Relaxed crystal structures

Nb8Co7Ge8 (F-43m), relaxed in r2SCAN:
{"group": "F-43m", "cell": {"a": 11.257}, "sites": [["Nb", "16e", 0.1152, 0.1152, 0.1152], ["Nb", "16e", 0.6231, 0.6231, 0.6231], ["Co", "4b", 0.5, 0.5, 0.5], ["Co", "24g", 0.0009, 0.25, 0.25], ["Ge", "16e", 0.8728, 0.8728, 0.8728], ["Ge", "16e", 0.3718, 0.3718, 0.3718]]}
